Relaxed crystal structures

RbHS·H2O (Cmc21), relaxed in rev-vdW-DF2:
{"group": "Cmc2_1", "cell": {"a": 4.851, "b": 12.047, "c": 6.764}, "sites": [["Rb", "4a", 0, 0.1483, 0], ["O", "4a", 0, 0.1965, 0.4391], ["H", "4a", 0, 0.436, 0.2787], ["H", "8b", 0.16, 0.15, 0.4839], ["S", "4a", 0, 0.4494, 0.0794]]}

RbOH·H2O (Cmc21), relaxed in rev-vdW-DF2:
{"group": "Cmc2_1", "cell": {"a": 4.223, "b": 11.04, "c": 5.945}, "sites": [["Rb", "4a", 0, 0.1541, 0], ["O", "4a", 0, 0.1613, 0.4901], ["H", "4a", 0, 0.4894, 0.2472], ["H", "8b", 0.1941, 0.1089, 0.5294], ["O", "4a", 0, 0.4684, 0.087]]}

RbClO3 (R3m), relaxed in rev-vdW-DF2:
{"group": "R3m", "cell": {"a": 6.05, "c": 8.125}, "sites": [["Rb", "3a", 0, 0, 0], ["Cl", "3a", 0, 0, 0.4652], ["O", "9b", 0.1336, 0.2672, 0.3939]]}

RbClO4 (F-43m), relaxed in rev-vdW-DF2:
{"group": "F-43m", "cell": {"a": 7.618}, "sites": [["Rb", "4a", 0, 0, 0], ["Cl", "4b", 0.5, 0.5, 0.5], ["O", "16e", 0.3887, 0.3887, 0.3887]]}

RbHSO4 (P1), relaxed in rev-vdW-DF2:
{"group": "P1", "cell": {"a": 4.39, "b": 6.492, "c": 5.41, "alpha": 49.94, "beta": 67.83, "gamma": 89.74}, "sites": [["Rb", "1a", 0.51, 0.48, 0.01], ["S", "1a", -0.0686, -0.0094, -0.0224], ["O", "1a", 0.061, 0.9917, 0.1949], ["O", "1a", 0.5448, 0.7613, 0.2785], ["O", "1a", -0.1013, 0.2647, 0.7048], ["O", "1a", 0.1258, 0.8781, 0.8279], ["H", "1a", 0.3603, 0.8583, 0.2357]]}

RbHSO3 (R3m), relaxed in rev-vdW-DF2:
{"group": "R3m", "cell": {"a": 5.973, "c": 8.735}, "sites": [["Rb", "3a", 0, 0, 0], ["S", "3a", 0, 0, 0.4574], ["H", "3a", 0, 0, 0.6124], ["O", "9b", 0.1374, 0.2748, 0.4107]]}

RbHSO4·H2O (P1), relaxed in rev-vdW-DF2:
{"group": "P1", "cell": {"a": 5.455, "b": 5.443, "c": 4.881, "alpha": 90.18, "beta": 90.03, "gamma": 119}, "sites": [["Rb", "1a", 0.65, 0.34, 0.4], ["S", "1a", -0.0331, -0.0055, 0.0129], ["O", "1a", 0.2659, 0.0747, 0.8999], ["O", "1a", 0.8983, 0.2088, 0.9062], ["O", "1a", 0.7709, 0.7095, 0.9067], ["O", "1a", -0.0148, 0.0019, 0.3131], ["O", "1a", 0.3073, 0.6804, 0.6899], ["H", "1a", 0.2735, 0.8939, 0.8109], ["H", "1a", 0.1578, 0.4998, 0.769], ["H", "1a", 0.4863, 0.6992, 0.766]]}

RbClO4 (Cmcm), relaxed in rev-vdW-DF2:
{"group": "Cmcm", "cell": {"a": 5.919, "b": 7.822, "c": 9.176}, "sites": [["Rb", "4a", 0, 0, 0], ["Cl", "4c", 0, 0.4562, 0.25], ["O", "8f", 0, 0.3503, 0.1183], ["O", "8g", 0.2022, 0.5651, 0.25]]}

RbH2PO4 (P1), relaxed in rev-vdW-DF2:
{"group": "P1", "cell": {"a": 4.654, "b": 4.557, "c": 5.473, "alpha": 79.66, "beta": 92.81, "gamma": 87.96}, "sites": [["Rb", "1a", 0.51, 0.48, 0.5], ["P", "1a", 0.1452, 0.0121, 0.007], ["O", "1a", 0.3998, 0.0922, 0.1649], ["O", "1a", 0.9067, 0.8773, 0.1875], ["O", "1a", 1.0011, 0.3043, 0.837], ["O", "1a", 0.2254, 0.7885, 0.8425], ["H", "1a", 0.7004, 0.9785, 0.1538], ["H", "1a", 1.0893, 0.5107, 0.8611]]}
